Relaxed structures: CsLiZnTe2

In CsLiZnTe2, every Te atom was replaced by O, S or Se. Each began in the structure of CsLiZnTe2, and the atoms and the lattice relaxed within its symmetry.

CsLiZnTe2 (I-4m2), relaxed in r2SCAN (our DFT code):
{"group": "I-4m2", "cell": {"a": 4.487, "c": 15.725}, "sites": [["Cs", "2a", 0, 0, 0], ["Li", "2c", 0, 0.5, 0.25], ["Te", "4e", 0, 0, 0.3494], ["Zn", "2d", 0, 0.5, 0.75]]}

CsLiZnTe2 (I-4m2), relaxed in rSCAN (VASP):
{"group": "I-4m2", "cell": {"a": 4.489, "c": 15.728}, "sites": [["Cs", "2a", 0, 0, 0], ["Li", "2c", 0, 0.5, 0.25], ["Te", "4e", 0, 0, 0.3494], ["Zn", "2d", 0, 0.5, 0.75]]}

CsLiZnO2 (I-4m2), relaxed in PBEsol (our DFT code):
{"group": "I-4m2", "cell": {"a": 3.548, "c": 11.79}, "sites": [["Cs", "2a", 0, 0, 0], ["Li", "2c", 0, 0.5, 0.25], ["O", "4e", 0, 0, 0.3275], ["Zn", "2d", 0, 0.5, 0.75]]}

CsLiZnO2 (I-4m2), relaxed in WC (GPAW):
{"group": "I-4m2", "cell": {"a": 3.561, "c": 11.804}, "sites": [["Cs", "2a", 0, 0, 0], ["Li", "2c", 0, 0.5, 0.25], ["O", "4e", 0, 0, 0.3278], ["Zn", "2d", 0, 0.5, 0.75]]}

CsLiZnO2 (I-4m2), relaxed in rSCAN (VASP):
{"group": "I-4m2", "cell": {"a": 3.569, "c": 11.93}, "sites": [["Cs", "2a", 0, 0, 0], ["Li", "2c", 0, 0.5, 0.25], ["O", "4e", 0, 0, 0.3253], ["Zn", "2d", 0, 0.5, 0.75]]}

CsLiZnS2 (I-4m2), relaxed in r2SCAN (our DFT code):
{"group": "I-4m2", "cell": {"a": 4.044, "c": 14.149}, "sites": [["Cs", "2a", 0, 0, 0], ["Li", "2c", 0, 0.5, 0.25], ["S", "4e", 0, 0, 0.3414], ["Zn", "2d", 0, 0.5, 0.75]]}

CsLiZnS2 (I-4m2), relaxed in WC (GPAW):
{"group": "I-4m2", "cell": {"a": 4.011, "c": 13.888}, "sites": [["Cs", "2a", 0, 0, 0], ["Li", "2c", 0, 0.5, 0.25], ["S", "4e", 0, 0, 0.3442], ["Zn", "2d", 0, 0.5, 0.75]]}

CsLiZnS2 (I-4m2), relaxed in rSCAN (VASP):
{"group": "I-4m2", "cell": {"a": 4.037, "c": 14.136}, "sites": [["Cs", "2a", 0, 0, 0], ["Li", "2c", 0, 0.5, 0.25], ["S", "4e", 0, 0, 0.3414], ["Zn", "2d", 0, 0.5, 0.75]]}

CsLiZnSe2 (I-4m2), relaxed in PBEsol (our DFT code):
{"group": "I-4m2", "cell": {"a": 4.157, "c": 14.42}, "sites": [["Cs", "2a", 0, 0, 0], ["Li", "2c", 0, 0.5, 0.25], ["Se", "4e", 0, 0, 0.3479], ["Zn", "2d", 0, 0.5, 0.75]]}

CsLiZnSe2 (I-4m2), relaxed in WC (GPAW):
{"group": "I-4m2", "cell": {"a": 4.168, "c": 14.423}, "sites": [["Cs", "2a", 0, 0, 0], ["Li", "2c", 0, 0.5, 0.25], ["Se", "4e", 0, 0, 0.3482], ["Zn", "2d", 0, 0.5, 0.75]]}

CsLiZnSe2 (I-4m2), relaxed in rSCAN (VASP):
{"group": "I-4m2", "cell": {"a": 4.201, "c": 14.705}, "sites": [["Cs", "2a", 0, 0, 0], ["Li", "2c", 0, 0.5, 0.25], ["Se", "4e", 0, 0, 0.3452], ["Zn", "2d", 0, 0.5, 0.75]]}
